Relaxed structures from a DFT study of the Mo-terminated A15 Mo3Al(001) / 2.7 O atoms per nm² / AlMo2-terminated A15 Mo3Al(001) junction

They can include metastable forms and reference structures, such as a clean host or a free molecule. Learned potentials proposed many of the starting structures, and made any amorphous part.

The stack (Al24Mo72O2), relaxed in r2SCAN under constraints:
98
Lattice="6.9949 0 0 -3.4975 10.4924 0 0 0 32" pbc="T T F"
Al 0 0 6.5
Mo 4.372 0.874 6.5
Mo -0.874 2.623 6.5
Al 3.497 3.497 6.5
Mo 0.874 4.372 6.5
Mo 2.623 6.121 6.5
Al 0 6.995 6.5
Mo -2.623 7.869 6.5
Mo -0.874 9.618 6.5
Mo 1.749 1.749 7.737
Mo -1.749 5.246 7.737
Mo 1.749 8.744 7.737
Al 3.497 0 8.973
Mo 6.121 0.874 8.973
Mo 4.372 2.623 8.973
Al 0 3.497 8.973
Mo 2.623 4.372 8.973
Mo 0.874 6.121 8.973
Al 3.497 6.995 8.973
Mo -0.874 7.869 8.973
Mo -2.623 9.618 8.973
Mo 1.749 1.746 10.186
Mo 5.24 5.24 10.176
Mo 1.753 8.75 10.189
Al 0.003 0.002 11.444
Mo -0.871 2.619 11.446
Al 3.497 3.495 11.421
Mo 0.868 4.368 11.439
Mo 2.614 6.125 11.45
Al -0.004 7.003 11.396
Mo -2.624 7.872 11.445
Mo -0.874 9.625 11.449
Mo 4.379 0.869 11.455
Mo 1.757 1.75 12.699
Mo 5.244 5.243 12.681
Mo 1.758 8.746 12.705
Mo 0.85 6.103 13.833
Mo 6.121 0.877 13.947
Mo 4.373 2.614 13.927
Al -0.01 3.494 13.926
Mo 2.633 4.322 13.869
Al 3.535 7.006 13.924
Mo -0.89 7.886 13.857
Mo -2.623 9.631 13.93
Al 0.009 10.485 13.943
Mo 1.741 1.751 15.177
Mo 5.195 5.229 15.182
Mo 1.767 8.769 15.181
O 1.404 6.433 15.79
Al -0.246 7.037 16.275
Al 0.009 0.057 16.435
Mo 4.414 0.887 16.438
Mo 3.517 3.464 16.437
Mo 0.9 4.36 16.389
Mo -2.652 8 16.441
Mo -0.909 9.725 16.441
Mo -0.825 2.641 16.464
Al 2.921 5.973 16.635
Mo 1.756 1.791 17.718
Mo -1.731 5.235 17.74
O 0.585 7.365 17.787
Mo 1.816 8.917 17.754
Al 3.514 0.072 18.978
Mo 6.143 0.939 18.973
Mo 4.406 2.661 18.976
Al 0.033 3.539 18.97
Mo 2.663 4.399 19.003
Al 3.58 7.064 19.004
Mo -2.621 9.692 18.991
Mo -0.879 7.975 19.074
Mo 0.944 6.049 19.223
Mo 1.78 1.8 20.205
Mo -1.724 5.265 20.219
Mo 1.792 8.805 20.249
Al 0.031 0.05 21.488
Mo 4.397 0.911 21.493
Mo -0.85 2.658 21.49
Al 3.524 3.532 21.501
Mo 0.892 4.385 21.54
Mo 2.646 6.15 21.494
Al 0.015 7.041 21.531
Mo -2.603 7.913 21.511
Mo -0.852 9.663 21.486
Mo 1.777 1.781 22.717
Mo -1.72 5.279 22.717
Mo 1.777 8.776 22.717
Al 3.526 0.033 23.953
Mo 6.149 0.907 23.953
Mo 4.4 2.656 23.953
Al 0.028 3.53 23.953
Mo 2.651 4.404 23.953
Mo 0.903 6.153 23.953
Al 3.526 7.028 23.953
Mo -0.846 7.902 23.953
Mo -2.595 9.651 23.953
Mo 1.777 1.781 25.19
Mo -1.72 5.279 25.19
Mo 1.777 8.776 25.19

The stack (Al24Mo72O2), relaxed in r2SCAN under constraints:
98
Lattice="6.9949 0 0 -3.4975 10.4924 0 0 0 32" pbc="T T F"
Al 0 0 6.5
Mo 4.372 0.874 6.5
Mo -0.874 2.623 6.5
Al 3.497 3.497 6.5
Mo 0.874 4.372 6.5
Mo 2.623 6.121 6.5
Al 0 6.995 6.5
Mo -2.623 7.869 6.5
Mo -0.874 9.618 6.5
Mo 1.749 1.749 7.737
Mo -1.749 5.246 7.737
Mo 1.749 8.744 7.737
Al 3.497 0 8.973
Mo 6.121 0.874 8.973
Mo 4.372 2.623 8.973
Al 0 3.497 8.973
Mo 2.623 4.372 8.973
Mo 0.874 6.121 8.973
Al 3.497 6.995 8.973
Mo -0.874 7.869 8.973
Mo -2.623 9.618 8.973
Mo 1.755 1.75 10.204
Mo -1.749 5.251 10.188
Mo 1.745 8.736 10.179
Mo 4.378 0.863 11.436
Mo -0.87 2.636 11.443
Al 3.502 3.506 11.429
Mo -0.88 9.603 11.447
Al -3.481 10.486 11.409
Mo 0.877 4.369 11.453
Mo 2.605 6.12 11.455
Al -0.017 6.987 11.457
Mo 4.366 7.848 11.453
Mo 1.749 1.814 12.686
Mo 5.215 5.254 12.694
Mo 1.764 8.668 12.664
Mo 6.166 0.986 13.773
Al 0.005 10.319 13.843
Mo 4.371 2.73 13.895
Al -0.033 3.556 13.941
Mo 2.56 4.409 13.935
Mo -2.711 9.554 13.902
Mo 0.802 6.11 13.969
Al 3.466 6.946 13.96
Mo -0.942 7.857 13.982
O 2.951 1.362 14.595
O 5.037 0.064 15.18
Mo 5.144 5.227 15.202
Mo 1.645 8.524 15.18
Al 1.322 1.773 15.301
Mo 3.236 10.449 16.403
Mo 5.946 2.646 16.509
Al 3.328 3.545 16.529
Mo 0.737 4.325 16.489
Mo 2.488 6.104 16.475
Al -0.155 6.929 16.491
Mo 4.209 7.842 16.497
Mo -1.055 9.541 16.602
Mo 4.036 0.943 16.685
Mo 5.09 5.23 17.744
Mo 1.569 1.723 17.81
Mo 1.554 8.693 17.768
Mo 5.929 0.849 18.996
Mo 4.191 2.618 19.016
Al -0.183 3.486 18.995
Mo 2.444 4.356 19.007
Mo 0.7 6.099 18.989
Al 3.324 6.966 18.985
Mo -1.054 7.841 18.99
Mo -2.823 9.599 18.987
Al -0.189 10.461 19.067
Mo 1.555 1.736 20.226
Mo 5.071 5.236 20.206
Mo 1.58 8.717 20.212
Mo 4.186 0.862 21.498
Mo 5.938 2.607 21.487
Al 3.316 3.485 21.495
Mo 0.695 4.354 21.489
Mo 2.442 6.104 21.483
Al -0.178 6.974 21.486
Mo 4.192 7.843 21.489
Mo -1.06 9.592 21.499
Al 3.314 10.471 21.495
Mo 1.567 1.73 22.704
Mo 5.064 5.227 22.704
Mo 1.567 8.725 22.704
Mo 5.939 0.855 23.941
Mo 4.19 2.604 23.941
Al -0.182 3.479 23.941
Mo 2.441 4.353 23.941
Mo 0.693 6.102 23.941
Al 3.316 6.976 23.941
Mo -1.056 7.85 23.941
Mo -2.805 9.599 23.941
Al -0.182 10.473 23.941
Mo 1.567 1.73 25.178
Mo 5.064 5.227 25.178
Mo 1.567 8.725 25.178

The stack (Al24Mo72O2), relaxed in r2SCAN under constraints:
98
Lattice="6.9949 0 0 -3.4975 10.4924 0 0 0 32" pbc="T T F"
Al 0 0 6.5
Mo 4.372 0.874 6.5
Mo -0.874 2.623 6.5
Al 3.497 3.497 6.5
Mo 0.874 4.372 6.5
Mo 2.623 6.121 6.5
Al 0 6.995 6.5
Mo -2.623 7.869 6.5
Mo -0.874 9.618 6.5
Mo 1.749 1.749 7.737
Mo -1.749 5.246 7.737
Mo 1.749 8.744 7.737
Al 3.497 0 8.973
Mo 6.121 0.874 8.973
Mo 4.372 2.623 8.973
Al 0 3.497 8.973
Mo 2.623 4.372 8.973
Mo 0.874 6.121 8.973
Al 3.497 6.995 8.973
Mo -0.874 7.869 8.973
Mo -2.623 9.618 8.973
Mo 1.744 1.744 10.182
Mo -1.747 5.251 10.187
Mo 1.752 8.746 10.184
Mo 4.376 0.874 11.448
Mo -0.87 2.617 11.441
Al 3.507 3.492 11.399
Mo 0.863 4.374 11.432
Al 0.007 6.996 11.421
Mo -2.62 7.868 11.449
Al -3.494 10.49 11.441
Mo 2.624 6.117 11.458
Mo -0.87 9.619 11.452
Mo 1.755 1.758 12.688
Mo 5.24 5.255 12.695
Mo 1.748 8.754 12.696
Mo 2.622 4.316 13.815
Al 3.502 0.012 13.926
Mo 6.135 0.881 13.934
Mo 4.377 2.598 13.888
Al -0.008 3.502 13.919
Mo 0.863 6.134 13.901
Al 3.492 7.049 13.939
Mo -0.875 7.895 13.88
Mo -2.611 9.643 13.932
Mo 1.767 1.733 15.173
Mo 5.188 5.194 15.183
Mo 1.781 8.831 15.169
O 3.036 4.695 15.743
Al -0.203 6.952 16.195
Al 0.067 0.054 16.436
Mo 4.445 0.853 16.435
Mo 0.91 4.334 16.382
Mo -0.851 9.681 16.422
Mo -0.824 2.631 16.456
Mo -2.612 7.948 16.459
Al 3.602 3.277 16.614
Mo 2.51 6.409 16.615
O 0.832 7.243 17.589
Mo 1.794 1.747 17.721
Mo 1.86 8.951 17.724
Mo -1.706 5.238 17.77
Al 3.56 0.046 18.969
Mo 6.205 0.917 18.986
Mo 4.47 2.63 19.018
Al 0.086 3.502 18.955
Al 3.616 7.031 19.02
Mo -0.793 7.919 18.956
Mo -2.551 9.65 18.967
Mo 2.717 4.352 19.052
Mo 0.982 6.011 19.173
Mo 1.826 1.756 20.2
Mo -1.662 5.24 20.214
Mo 1.826 8.774 20.211
Al 0.078 0.007 21.476
Mo 4.446 0.878 21.482
Mo -0.8 2.622 21.483
Al 3.574 3.497 21.505
Mo 0.941 4.351 21.523
Mo 2.692 6.115 21.481
Al 0.063 7.013 21.497
Mo -2.549 7.878 21.485
Mo -0.8 9.627 21.466
Mo 1.827 1.745 22.7
Mo -1.67 5.243 22.7
Mo 1.827 8.74 22.7
Mo 6.199 0.871 23.937
Mo 4.451 2.619 23.937
Al 0.079 3.494 23.937
Mo 2.702 4.368 23.937
Mo 0.953 6.117 23.937
Al 3.576 6.991 23.937
Mo -0.796 7.866 23.937
Mo -2.544 9.614 23.937
Al 0.079 10.489 23.937
Mo 1.827 1.745 25.173
Mo -1.67 5.243 25.173
Mo 1.827 8.74 25.173

One of the parted halves (Al12Mo34), relaxed in r2SCAN with the first 21 atoms held:
46
Lattice="6.9949 0 0 -3.4975 10.4924 0 0 0 32" pbc="T T F"
Al 0 0 6.5
Mo 4.372 0.874 6.5
Mo -0.874 2.623 6.5
Al 3.497 3.497 6.5
Mo 0.874 4.372 6.5
Mo 2.623 6.121 6.5
Al 0 6.995 6.5
Mo -2.623 7.869 6.5
Mo -0.874 9.618 6.5
Mo 1.749 1.749 7.737
Mo -1.749 5.246 7.737
Mo 1.749 8.744 7.737
Al 3.497 0 8.973
Mo 6.121 0.874 8.973
Mo 4.372 2.623 8.973
Al 0 3.497 8.973
Mo 2.623 4.372 8.973
Mo 0.874 6.121 8.973
Al 3.497 6.995 8.973
Mo -0.874 7.869 8.973
Mo -2.623 9.618 8.973
Mo 1.743 1.755 10.223
Mo -1.745 5.238 10.223
Mo 1.748 8.744 10.157
Al 0.012 0.012 11.404
Mo 4.367 0.859 11.436
Al 3.496 3.496 11.396
Mo 2.623 6.134 11.436
Al -0.016 6.982 11.403
Mo 4.354 7.874 11.445
Mo -0.862 9.611 11.444
Mo -0.875 2.629 11.453
Mo 0.872 4.363 11.454
Mo 1.745 8.741 12.687
Mo 1.72 1.777 12.808
Mo -1.727 5.218 12.806
Mo 4.399 2.629 13.738
Mo 2.591 4.36 13.739
Mo 6.055 0.862 13.761
Mo 0.935 6.134 13.762
Mo -0.845 7.93 13.77
Mo -2.663 9.554 13.771
Al 3.428 0.053 14.008
Al -0.004 3.498 14.02
Al 3.561 6.938 14.012
Mo 1.721 8.717 14.97

One of the parted halves (Al12Mo38O2), relaxed in r2SCAN with the first 15 atoms held:
52
Lattice="6.9949 0 0 -3.4975 10.4924 0 0 0 32" pbc="T T F"
Mo 1.781 1.967 22.694
Mo -1.716 5.464 22.694
Mo 1.781 8.962 22.694
Al 3.53 0.218 23.931
Mo 6.153 1.093 23.931
Mo 4.404 2.841 23.931
Al 0.032 3.716 23.931
Mo 2.655 4.59 23.931
Mo 0.907 6.339 23.931
Al 3.53 7.213 23.931
Mo -0.842 8.087 23.931
Mo -2.591 9.836 23.931
Mo 1.781 1.967 25.167
Mo -1.716 5.464 25.167
Mo 1.781 8.962 25.167
O 3.063 0.648 15.02
O 0.239 3.528 14.983
Mo 1.706 2.022 15.362
Mo -1.321 5.125 15.378
Al 0.072 7.237 16.444
Al -0.059 0.181 16.477
Al 3.565 3.743 16.473
Mo 4.35 1.154 16.576
Mo -0.856 2.765 16.589
Mo 1.018 4.632 16.587
Mo -0.984 9.834 16.575
Mo 2.707 6.321 16.651
Mo -2.547 8.078 16.666
Mo 1.756 8.963 17.626
Mo -1.687 5.475 17.69
Mo 1.766 1.962 17.752
Al 3.536 0.198 18.975
Mo 6.165 1.093 19.026
Mo 4.393 2.832 19.009
Al 0.035 3.716 18.987
Mo 2.674 4.592 19.009
Mo 0.902 6.334 19.011
Al 3.521 7.229 19.028
Mo -0.846 8.061 19.003
Mo -2.582 9.855 18.989
Mo 1.777 1.961 20.234
Mo -1.701 5.462 20.217
Mo 1.777 8.965 20.156
Al 0.034 0.206 21.492
Mo 4.412 1.085 21.473
Mo -0.838 2.837 21.476
Al 3.533 3.715 21.496
Mo 0.905 4.59 21.478
Mo 2.65 6.343 21.488
Al 0.037 7.218 21.487
Mo -2.592 8.088 21.487
Mo -0.836 9.831 21.474

One of the parted halves (Al12Mo35O2), relaxed in r2SCAN with the first 21 atoms held:
49
Lattice="6.9949 0 0 -3.4975 10.4924 0 0 0 32" pbc="T T F"
Al 0 0 6.5
Mo 4.372 0.874 6.5
Mo -0.874 2.623 6.5
Al 3.497 3.497 6.5
Mo 0.874 4.372 6.5
Mo 2.623 6.121 6.5
Al 0 6.995 6.5
Mo -2.623 7.869 6.5
Mo -0.874 9.618 6.5
Mo 1.749 1.749 7.737
Mo -1.749 5.246 7.737
Mo 1.749 8.744 7.737
Al 3.497 0 8.973
Mo 6.121 0.874 8.973
Mo 4.372 2.623 8.973
Al 0 3.497 8.973
Mo 2.623 4.372 8.973
Mo 0.874 6.121 8.973
Al 3.497 6.995 8.973
Mo -0.874 7.869 8.973
Mo -2.623 9.618 8.973
Mo 1.751 1.743 10.157
Mo -1.749 5.252 10.168
Mo 1.759 8.758 10.238
Mo 4.372 0.881 11.412
Mo -0.861 2.618 11.429
Al 3.501 3.503 11.437
Mo 0.869 4.384 11.432
Mo 2.628 6.121 11.434
Al 0.015 7.017 11.406
Mo -2.617 7.859 11.439
Mo -0.879 9.632 11.455
Al 3.493 10.479 11.458
Mo 1.779 1.748 12.678
Mo 5.209 5.257 12.728
Mo 1.775 8.738 12.814
Mo 4.404 2.552 13.839
Mo 2.524 4.428 13.843
Mo 0.827 6.113 13.789
Mo -0.912 7.858 13.773
Mo 6.177 0.944 13.86
Al -0.024 3.535 13.949
Mo -2.477 9.622 13.862
Al 3.46 7.031 14
Al 0.104 10.456 13.956
Mo 1.841 1.818 15.044
Mo 4.916 4.975 15.026
O 0.483 0.441 15.408
O 3.314 3.326 15.424

One of the parted halves (Al12Mo37), relaxed in r2SCAN with the first 15 atoms held:
49
Lattice="6.9949 0 0 -3.4975 10.4924 0 0 0 32" pbc="T T F"
Mo 1.781 1.967 22.694
Mo -1.716 5.464 22.694
Mo 1.781 8.962 22.694
Al 3.53 0.218 23.931
Mo 6.153 1.093 23.931
Mo 4.404 2.841 23.931
Al 0.032 3.716 23.931
Mo 2.655 4.59 23.931
Mo 0.907 6.339 23.931
Al 3.53 7.213 23.931
Mo -0.842 8.087 23.931
Mo -2.591 9.836 23.931
Mo 1.781 1.967 25.167
Mo -1.716 5.464 25.167
Mo 1.781 8.962 25.167
Mo 2.132 8.617 15.422
Al 0.094 0.263 16.444
Al 3.539 3.717 16.432
Al -0.021 7.154 16.415
Mo 4.452 1.092 16.696
Mo -0.874 2.84 16.717
Mo 0.934 4.545 16.697
Mo 2.588 6.336 16.677
Mo -2.587 8.15 16.679
Mo -0.792 9.794 16.673
Mo 1.809 1.986 17.645
Mo -1.728 5.441 17.646
Mo 1.78 8.956 17.712
Al 3.521 0.227 19.045
Mo 6.161 1.067 19.008
Mo 4.402 2.845 18.999
Al 0.032 3.712 19.048
Mo 2.659 4.572 18.996
Mo 0.91 6.355 19.002
Al 3.544 7.203 19.032
Mo -0.812 8.088 18.997
Mo -2.602 9.826 19.004
Mo 1.79 1.973 20.176
Mo -1.724 5.454 20.176
Mo 1.797 8.952 20.227
Al 0.037 0.222 21.485
Mo 4.404 1.098 21.493
Mo -0.845 2.838 21.488
Al 3.53 3.716 21.477
Mo 0.911 4.593 21.487
Mo 2.657 6.333 21.484
Al 0.028 7.21 21.481
Mo -2.586 8.087 21.487
Mo -0.849 9.837 21.494

One of the parted halves (Al12Mo35O), relaxed in r2SCAN with the first 21 atoms held:
48
Lattice="6.9949 0 0 -3.4975 10.4924 0 0 0 32" pbc="T T F"
Al 0 0 6.5
Mo 4.372 0.874 6.5
Mo -0.874 2.623 6.5
Al 3.497 3.497 6.5
Mo 0.874 4.372 6.5
Mo 2.623 6.121 6.5
Al 0 6.995 6.5
Mo -2.623 7.869 6.5
Mo -0.874 9.618 6.5
Mo 1.749 1.749 7.737
Mo -1.749 5.246 7.737
Mo 1.749 8.744 7.737
Al 3.497 0 8.973
Mo 6.121 0.874 8.973
Mo 4.372 2.623 8.973
Al 0 3.497 8.973
Mo 2.623 4.372 8.973
Mo 0.874 6.121 8.973
Al 3.497 6.995 8.973
Mo -0.874 7.869 8.973
Mo -2.623 9.618 8.973
Mo 1.735 1.732 10.234
Mo 5.239 5.236 10.162
Mo 1.749 8.746 10.157
Mo 6.113 2.636 11.43
Al 3.476 3.47 11.399
Mo 0.866 4.37 11.445
Mo 2.626 6.107 11.449
Al -0.004 6.988 11.421
Mo 4.36 7.867 11.449
Mo -0.875 9.607 11.425
Al 0.01 0.019 11.453
Mo 4.371 0.858 11.458
Mo -1.739 5.226 12.692
Mo 1.74 8.753 12.667
Mo 1.738 1.759 12.805
Mo 5.999 0.885 13.84
Mo 4.396 2.64 13.763
Mo 2.636 4.396 13.778
Mo 0.869 6.093 13.848
Mo -0.865 7.857 13.846
Mo -2.635 9.521 13.848
Al 3.405 0.01 13.98
Al 0.034 3.448 14.011
Al 3.48 6.953 13.999
Mo -1.514 5.426 14.997
Mo 1.712 8.745 15.005
O 3.105 10.12 15.349

One of the parted halves (Al12Mo37O), relaxed in r2SCAN with the first 15 atoms held:
50
Lattice="6.9949 0 0 -3.4975 10.4924 0 0 0 32" pbc="T T F"
Mo 1.781 1.967 22.694
Mo -1.716 5.464 22.694
Mo 1.781 8.962 22.694
Al 3.53 0.218 23.931
Mo 6.153 1.093 23.931
Mo 4.404 2.841 23.931
Al 0.032 3.716 23.931
Mo 2.655 4.59 23.931
Mo 0.907 6.339 23.931
Al 3.53 7.213 23.931
Mo -0.842 8.087 23.931
Mo -2.591 9.836 23.931
Mo 1.781 1.967 25.167
Mo -1.716 5.464 25.167
Mo 1.781 8.962 25.167
O 3.207 0.527 15.101
Mo 1.838 1.932 15.414
Al -0.031 0.208 16.476
Al 3.569 3.788 16.453
Al 0.011 7.2 16.454
Mo 4.42 1.207 16.604
Mo -0.948 9.807 16.603
Mo -0.806 2.825 16.657
Mo 0.968 4.567 16.665
Mo 2.59 6.344 16.728
Mo -2.577 8.085 16.69
Mo -1.718 5.493 17.647
Mo 1.751 8.946 17.639
Mo 1.783 1.973 17.754
Al 3.545 0.206 18.981
Mo 6.171 1.103 19.022
Mo 4.382 2.837 19.004
Al 0.019 3.726 19.032
Mo 2.654 4.576 19.017
Mo 0.905 6.353 19.001
Al 3.533 7.225 19.042
Mo -0.842 8.08 19.018
Mo -2.593 9.859 19.004
Mo 1.79 1.969 20.236
Mo -1.715 5.47 20.174
Mo 1.767 8.957 20.165
Al 0.032 0.211 21.489
Mo 4.412 1.085 21.478
Mo -0.844 2.841 21.493
Al 3.538 3.715 21.488
Mo 0.905 4.593 21.491
Mo 2.653 6.336 21.485
Al 0.034 7.211 21.484
Mo -2.587 8.089 21.488
Mo -0.838 9.83 21.476

One of the parted halves (Al12Mo34O), relaxed in r2SCAN with the first 21 atoms held:
47
Lattice="6.9949 0 0 -3.4975 10.4924 0 0 0 32" pbc="T T F"
Al 0 0 6.5
Mo 4.372 0.874 6.5
Mo -0.874 2.623 6.5
Al 3.497 3.497 6.5
Mo 0.874 4.372 6.5
Mo 2.623 6.121 6.5
Al 0 6.995 6.5
Mo -2.623 7.869 6.5
Mo -0.874 9.618 6.5
Mo 1.749 1.749 7.737
Mo -1.749 5.246 7.737
Mo 1.749 8.744 7.737
Al 3.497 0 8.973
Mo 6.121 0.874 8.973
Mo 4.372 2.623 8.973
Al 0 3.497 8.973
Mo 2.623 4.372 8.973
Mo 0.874 6.121 8.973
Al 3.497 6.995 8.973
Mo -0.874 7.869 8.973
Mo -2.623 9.618 8.973
Mo 1.734 1.745 10.232
Mo 5.243 5.241 10.222
Mo 1.754 8.742 10.157
Mo 4.369 0.858 11.439
Mo 6.115 2.63 11.427
Al 3.493 3.486 11.397
Mo 0.871 4.359 11.446
Mo 2.617 6.124 11.426
Al -0.017 6.981 11.408
Mo 4.353 7.871 11.441
Mo -0.863 9.605 11.418
Al 0.015 0.013 11.451
Mo 1.752 8.741 12.678
Mo 1.717 1.782 12.805
Mo 5.245 5.209 12.801
Mo 2.565 4.36 13.728
Mo 6.015 0.901 13.831
Mo 4.378 2.626 13.754
Mo 0.932 6.134 13.771
Mo -0.849 7.885 13.782
Mo -2.609 9.503 13.833
Al 3.425 0.013 13.958
Al -0.025 3.508 13.996
Al 3.534 6.918 13.986
Mo 1.784 8.765 15
O 3.164 10.167 15.331

One of the parted halves (Al12Mo38O), relaxed in r2SCAN with the first 15 atoms held:
51
Lattice="6.9949 0 0 -3.4975 10.4924 0 0 0 32" pbc="T T F"
Mo 1.781 1.967 22.694
Mo -1.716 5.464 22.694
Mo 1.781 8.962 22.694
Al 3.53 0.218 23.931
Mo 6.153 1.093 23.931
Mo 4.404 2.841 23.931
Al 0.032 3.716 23.931
Mo 2.655 4.59 23.931
Mo 0.907 6.339 23.931
Al 3.53 7.213 23.931
Mo -0.842 8.087 23.931
Mo -2.591 9.836 23.931
Mo 1.781 1.967 25.167
Mo -1.716 5.464 25.167
Mo 1.781 8.962 25.167
O 3.14 0.579 15.072
Mo 1.755 1.949 15.393
Mo -1.366 5.17 15.397
Al 3.52 3.747 16.417
Al 0.064 7.253 16.432
Al -0.054 0.21 16.451
Mo 4.384 1.173 16.585
Mo -0.825 2.842 16.594
Mo 0.92 4.612 16.591
Mo -0.968 9.82 16.594
Mo 2.676 6.314 16.662
Mo -2.568 8.077 16.68
Mo 1.766 8.963 17.632
Mo -1.71 5.48 17.713
Mo 1.781 1.955 17.759
Al 3.54 0.194 18.979
Mo 6.164 1.098 19.012
Mo 4.395 2.839 18.988
Al 0.033 3.718 19.01
Mo 2.67 4.594 18.987
Mo 0.898 6.334 18.998
Al 3.516 7.234 19.036
Mo -0.849 8.061 19.008
Mo -2.59 9.857 18.986
Mo 1.78 1.966 20.234
Mo -1.709 5.465 20.223
Mo 1.775 8.967 20.161
Al 0.034 0.21 21.485
Mo 4.415 1.088 21.468
Mo -0.836 2.837 21.484
Al 3.532 3.715 21.485
Mo 0.904 4.59 21.484
Mo 2.645 6.342 21.484
Al 0.035 7.217 21.484
Mo -2.593 8.091 21.488
Mo -0.838 9.831 21.473
